Relaxed structures from a DFT study of the aqueous cleavage of the Ge-Ge bond of Ge(GeH3)(OH)2-GeH3 (a cluster model of germanium) by water (helped by NH3); 3 further explicit waters

They can include metastable forms and fragments. Learned potentials proposed many of the starting structures.

The reactants' complex (3 Ge, 19 H, 1 N and 6 O atoms, singlet), relaxed in B3LYP-D4 in a continuum of water:
29
pbc="F F F"
O -0.407 0.628 -0.395
Ge 0.198 -0.342 1.04
O 1.775 -1.016 0.42
Ge -1.389 -2.166 1.427
Ge 0.828 1.226 2.803
O 3.182 1.037 -0.869
N -3.094 0.63 -0.594
O 1.03 2.896 -0.716
O 1.078 -2.762 -1.619
O 0.345 -0.389 -2.8
H -1.426 0.644 -0.458
H 1.603 -1.714 -0.259
H -2.733 -1.592 1.912
H -1.609 -2.935 0.109
H -0.828 -3.124 2.493
H 2.07 2.025 2.366
H 1.138 0.465 4.106
H -0.346 2.193 3.046
H 2.509 1.751 -0.839
H 2.733 0.282 -0.425
H -3.435 -0.28 -0.912
H -3.447 1.325 -1.256
H -3.552 0.817 0.302
H 1.061 3.333 0.149
H 0.424 2.121 -0.584
H 0.254 -3.172 -1.314
H 0.786 -1.972 -2.14
H 0.089 0.026 -1.935
H 1.162 0.065 -3.059

The products' complex (3 Ge, 19 H, 1 N and 6 O atoms, singlet), relaxed in B3LYP-D4 in a continuum of water:
29
pbc="F F F"
O 1.097 -0.751 -2.507
Ge 0.498 0.514 -1.399
O -1.286 0.122 -1.294
Ge 0.937 2.776 -2.187
Ge -1.674 -0.084 2.556
O 1.191 -2.379 1.152
N 1.347 2.312 1.796
O 0.535 -3.208 -1.423
O -2.145 -2.468 -1.377
O 1.195 0.145 0.214
H 0.934 -1.665 -2.147
H -1.887 -1.513 -1.366
H 0.234 3.74 -1.219
H 0.374 2.922 -3.608
H 2.455 3.007 -2.171
H -1.717 -1.391 1.747
H -1.844 1.116 1.608
H -2.821 -0.083 3.584
H 0.402 -2.473 1.707
H 1.186 -1.426 0.873
H 0.436 2.774 1.852
H 2.012 3.011 1.458
H 1.619 2.083 2.755
H -0.443 -3.081 -1.437
H 0.784 -3.017 -0.488
H -2.622 -2.591 -2.211
H -1.725 0.616 -0.583
H -0.329 0.027 3.291
H 1.256 0.965 0.821

An intermediate (3 Ge, 19 H, 1 N and 6 O atoms, singlet), relaxed in B3LYP-D4 in a continuum of water:
29
pbc="F F F"
O 1.576 -1.703 0.058
Ge -0.367 -1.279 -0.137
O -0.302 -0.579 1.593
Ge -1.018 -3.636 -0.281
Ge 0.21 0.142 -2.044
O -2.285 -0.639 -0.257
N 1.355 1.66 1.546
O -2.539 1.918 0.315
O 3.431 0.159 0.325
O -0.255 3.32 -0.111
H 1.724 -2.39 0.726
H -1.192 -0.266 1.821
H -0.03 -4.545 0.486
H -2.434 -3.871 0.294
H -1.032 -4.103 -1.754
H -0.967 1.023 -2.512
H 1.404 1.068 -1.732
H 0.627 -0.75 -3.236
H -2.872 -1.166 0.307
H 1.586 2.1 2.441
H 0.866 2.343 0.926
H 2.219 1.297 1.089
H 0.716 0.84 1.691
H -2.465 0.937 0.087
H -3.285 2.247 -0.209
H 3.679 0.439 -0.569
H 2.747 -0.57 0.189
H -1.101 2.808 -0.014
H 0.004 3.199 -1.036

An intermediate (3 Ge, 19 H, 1 N and 6 O atoms, singlet), relaxed in B3LYP-D4 in a continuum of water:
29
pbc="F F F"
O 0.796 -1.749 0.326
Ge -0.996 -1.755 0.073
O -1.699 -2.82 1.349
Ge -1.456 -2.259 -2.264
Ge -1.294 2.052 -1.783
O -1.651 -0.186 0.684
N 1.987 0.455 -0.943
O -0.138 1.055 2.547
O 1.302 2.597 0.762
O 1.44 -1.149 2.912
H 1.051 -1.586 1.273
H -1.459 -3.752 1.222
H -0.441 -1.474 -3.106
H -2.892 -1.816 -2.569
H -1.29 -3.773 -2.47
H -0.541 3.367 -1.239
H -2.111 2.841 -2.909
H -0.09 1.64 -2.762
H -1.667 0.492 -0.053
H -0.767 0.61 1.917
H 1.833 1.261 -0.29
H 1.487 0.653 -1.819
H 2.986 0.336 -1.138
H 0.774 2.125 1.45
H -0.686 1.448 3.243
H 1.593 -0.415 -0.509
H 0.636 2.99 0.169
H 2.367 -0.885 3.009
H 0.927 -0.304 2.919
